Relaxed structures: Fd-3m YRh2(110) on P21/m ZrSe3(001)

1 cell of YRh2(110) on 2 of ZrSe3(001), with [1-10] along [100]; the film is strained by +2.4% and +0.5% in the plane and −1.2% along its normal. The learned potential PET-MAD placed the film on the substrate, for up to three pairs of terminations. DFT then relaxed up to 6 Å on each side of the interface, with the rest of the substrate held and the rest of the film rigid, and the same atoms of each slab alone.

The interface (20 Rh, 36 Se, 10 Y and 12 Zr atoms), relaxed in r2SCAN+rVV10:
78
Lattice="0 5.4177 0 -7.522 0 0 0 0 51.2" pbc="T T F"
Se -6.589 2.155 6.626
Se -2.828 2.155 6.626
Se -6.58 5.232 6.601
Se -2.819 5.232 6.601
Zr -4.704 0.978 8.247
Zr -0.943 0.978 8.247
Se -4.701 3.69 9.234
Se -0.94 3.69 9.234
Se -6.583 0.977 10.229
Se -2.822 0.977 10.229
Zr -6.582 3.688 11.215
Zr -2.821 3.688 11.215
Se -4.701 2.49 12.819
Se -0.94 2.49 12.819
Se -4.701 4.844 12.877
Se -0.94 4.844 12.877
Se -6.582 1.056 16.056
Se -2.821 1.056 16.056
Se -6.582 3.41 16.114
Se -2.821 3.41 16.114
Zr -4.701 2.211 17.718
Zr -0.94 2.211 17.718
Se -4.701 4.924 18.691
Se -0.94 4.924 18.691
Se -6.582 2.209 19.707
Se -2.821 2.209 19.707
Zr -6.582 4.922 20.679
Zr -2.821 4.922 20.679
Se -4.701 0.66 22.341
Se -0.94 0.66 22.341
Se -4.701 3.724 22.284
Se -0.94 3.724 22.284
Se -6.582 2.29 25.52
Se -2.821 2.29 25.52
Se -6.582 4.644 25.578
Se -2.821 4.644 25.578
Zr -4.701 3.445 27.182
Zr -0.94 3.445 27.182
Se -4.736 0.728 28.187
Se -0.885 0.74 28.162
Se -2.815 3.416 29.148
Se -6.59 3.452 29.184
Zr -2.776 0.672 30.064
Zr -6.616 0.806 30.247
Se -4.881 4.651 31.737
Se -0.96 4.769 31.699
Se -4.515 1.94 31.792
Se -0.987 2.099 31.765
Rh -2.965 0.318 32.975
Rh -6.424 2.903 33.055
Y -5.788 0.352 34.206
Rh -1.002 1.741 34.304
Y -3.631 3.102 34.254
Rh -0.873 4.443 34.283
Rh -2.804 0.375 35.681
Rh -6.627 3.054 35.695
Y -0.046 0.331 36.891
Rh -4.713 1.686 36.897
Y -1.86 3.047 36.913
Rh -4.714 4.394 36.894
Rh -2.84 0.317 38.237
Rh -6.602 3.029 38.236
Y -5.646 0.319 39.545
Rh -0.961 1.672 39.545
Y -3.798 3.028 39.546
Rh -0.959 4.382 39.545
Rh -2.837 0.314 40.91
Rh -6.604 3.025 40.91
Y -0.067 0.317 42.064
Y -1.851 3.025 42.062
Rh -4.719 1.667 42.173
Rh -4.719 4.375 42.173
Rh -2.909 0.31 43.557
Rh -6.528 3.02 43.556
Rh -0.96 1.668 44.521
Rh -0.952 4.379 44.522
Y -5.781 0.315 44.616
Y -3.656 3.025 44.618

The strained slab of Fd-3m YRh2(110) alone (20 Rh and 10 Y atoms), relaxed in r2SCAN+rVV10:
30
Lattice="0 5.4177 0 -7.522 0 0 0 0 25.6" pbc="T T F"
Rh -2.964 0.305 7.046
Rh -6.447 3.013 7.046
Y -5.731 0.304 7.995
Y -3.683 3.013 7.998
Rh -0.945 1.659 8.31
Rh -0.945 4.368 8.31
Rh -2.862 0.305 9.564
Rh -6.549 3.014 9.564
Y -0.01 0.306 10.768
Rh -4.705 1.661 10.837
Y -1.879 3.015 10.769
Rh -4.706 4.369 10.836
Rh -2.825 0.304 12.142
Rh -6.587 3.016 12.142
Y -5.63 0.306 13.451
Rh -0.946 1.659 13.451
Y -3.783 3.016 13.452
Rh -0.944 4.369 13.451
Rh -2.822 0.302 14.815
Rh -6.588 3.012 14.816
Y -0.051 0.305 15.969
Y -1.836 3.012 15.968
Rh -4.704 1.655 16.079
Rh -4.704 4.363 16.079
Rh -2.894 0.297 17.463
Rh -6.513 3.008 17.461
Rh -0.945 1.656 18.427
Rh -0.937 4.367 18.427
Y -5.766 0.302 18.522
Y -3.64 3.013 18.524

The strained slab of Fd-3m YRh2(110) alone (20 Rh and 10 Y atoms), relaxed in r2SCAN+rVV10:
30
Lattice="0 5.4177 0 -7.522 0 0 0 0 25.92" pbc="T T F"
Rh -6.233 0.74 6.634
Y -5.764 3.449 7.592
Y -3.657 0.74 7.762
Rh -0.823 2.086 7.932
Rh -0.822 4.814 7.932
Rh -2.785 3.45 8.973
Rh -6.473 0.741 9.146
Y -1.776 0.742 10.354
Rh -4.607 2.102 10.354
Y -7.446 3.451 10.365
Rh -4.606 4.798 10.354
Rh -6.5 0.742 11.669
Rh -2.72 3.451 11.651
Y -3.674 0.744 12.971
Rh -0.835 2.098 12.97
Y -5.522 3.452 12.97
Rh -0.838 4.805 12.97
Rh -6.45 0.739 14.228
Rh -2.713 3.448 14.346
Y -1.78 0.739 15.546
Y -7.442 3.449 15.55
Rh -4.621 2.108 15.622
Rh -4.621 4.785 15.623
Rh -6.516 0.736 16.778
Rh -2.808 3.442 17.031
Rh -0.846 2.088 18.013
Rh -0.849 4.804 18.011
Y -3.657 0.736 18.166
Y -5.772 3.444 18.33
Rh -6.236 0.737 19.267

The interface (20 Rh, 36 Se, 10 Y and 12 Zr atoms), relaxed in r2SCAN+rVV10:
78
Lattice="0 5.4177 0 -7.522 0 0 0 0 53.76" pbc="T T F"
Se -6.589 2.155 7.398
Se -2.828 2.155 7.398
Se -6.58 5.232 7.374
Se -2.819 5.232 7.374
Zr -4.704 0.978 9.019
Zr -0.943 0.978 9.019
Se -4.701 3.69 10.006
Se -0.94 3.69 10.006
Se -6.583 0.977 11.001
Se -2.822 0.977 11.001
Zr -6.582 3.688 11.988
Zr -2.821 3.688 11.988
Se -4.701 2.49 13.592
Se -0.94 2.49 13.592
Se -4.701 4.844 13.649
Se -0.94 4.844 13.649
Se -6.582 1.056 16.829
Se -2.821 1.056 16.829
Se -6.582 3.41 16.886
Se -2.821 3.41 16.886
Zr -4.701 2.211 18.49
Zr -0.94 2.211 18.49
Se -4.701 4.924 19.463
Se -0.94 4.924 19.463
Se -6.582 2.209 20.479
Se -2.821 2.209 20.479
Zr -6.582 4.922 21.451
Zr -2.821 4.922 21.451
Se -4.701 0.66 23.113
Se -0.94 0.66 23.113
Se -4.701 3.724 23.056
Se -0.94 3.724 23.056
Se -6.582 2.29 26.293
Se -2.821 2.29 26.293
Se -6.582 4.644 26.35
Se -2.821 4.644 26.35
Zr -4.701 3.445 27.954
Zr -0.94 3.445 27.954
Se -0.899 0.738 28.933
Se -4.728 0.737 28.979
Se -2.801 3.443 29.9
Se -6.583 3.443 29.954
Zr -2.761 0.736 30.893
Zr -6.628 0.736 31.006
Se -4.627 2.08 32.474
Se -0.988 2.109 32.482
Se -4.628 4.807 32.474
Se -0.988 4.779 32.481
Y -3.012 0.734 34.566
Rh -0.398 2.067 34.904
Y -5.286 3.442 34.887
Rh -0.4 4.818 34.904
Rh -2.283 3.441 36.072
Rh -6.136 0.732 36.178
Rh -4.175 2.069 37.303
Rh -4.176 4.813 37.303
Y -1.385 0.732 37.429
Y -7.054 3.44 37.501
Rh -6.046 0.732 38.707
Rh -2.318 3.44 38.657
Y -3.271 0.734 40.017
Rh -0.432 2.088 40.016
Y -5.119 3.442 40.016
Rh -0.435 4.795 40.016
Rh -6.074 0.732 41.321
Rh -2.314 3.444 41.32
Y -1.375 0.733 42.68
Rh -4.193 2.086 42.673
Y -7.016 3.443 42.68
Rh -4.193 4.794 42.672
Rh -6.041 0.731 43.914
Rh -2.346 3.437 43.92
Rh -0.433 2.085 45.185
Rh -0.43 4.792 45.185
Y -3.136 0.731 45.492
Y -5.25 3.439 45.49
Rh -5.884 0.729 46.391
Rh -2.485 3.442 46.397

The strained slab of Fd-3m YRh2(110) alone (20 Rh and 10 Y atoms), relaxed in r2SCAN+rVV10:
30
Lattice="0 5.4177 0 -7.522 0 0 0 0 25.6" pbc="T T F"
Y -3.038 0.739 7.051
Y -5.203 3.448 7.05
Rh -0.358 2.095 7.165
Rh -0.361 4.804 7.165
Rh -5.919 0.738 8.159
Rh -2.322 3.446 8.159
Rh -4.121 2.093 9.526
Rh -4.121 4.801 9.526
Y -1.241 0.738 9.601
Y -7 3.447 9.6
Rh -6.017 0.738 10.797
Rh -2.225 3.447 10.798
Y -3.198 0.741 12.146
Rh -0.359 2.094 12.145
Y -5.045 3.449 12.145
Rh -0.361 4.802 12.145
Rh -6.001 0.738 13.45
Rh -2.241 3.45 13.449
Y -1.301 0.739 14.809
Rh -4.12 2.093 14.802
Y -6.942 3.449 14.809
Rh -4.119 4.801 14.801
Rh -5.967 0.737 16.043
Rh -2.272 3.443 16.049
Rh -0.359 2.091 17.314
Rh -0.357 4.798 17.314
Y -3.062 0.737 17.621
Y -5.177 3.445 17.619
Rh -5.811 0.735 18.52
Rh -2.412 3.448 18.526
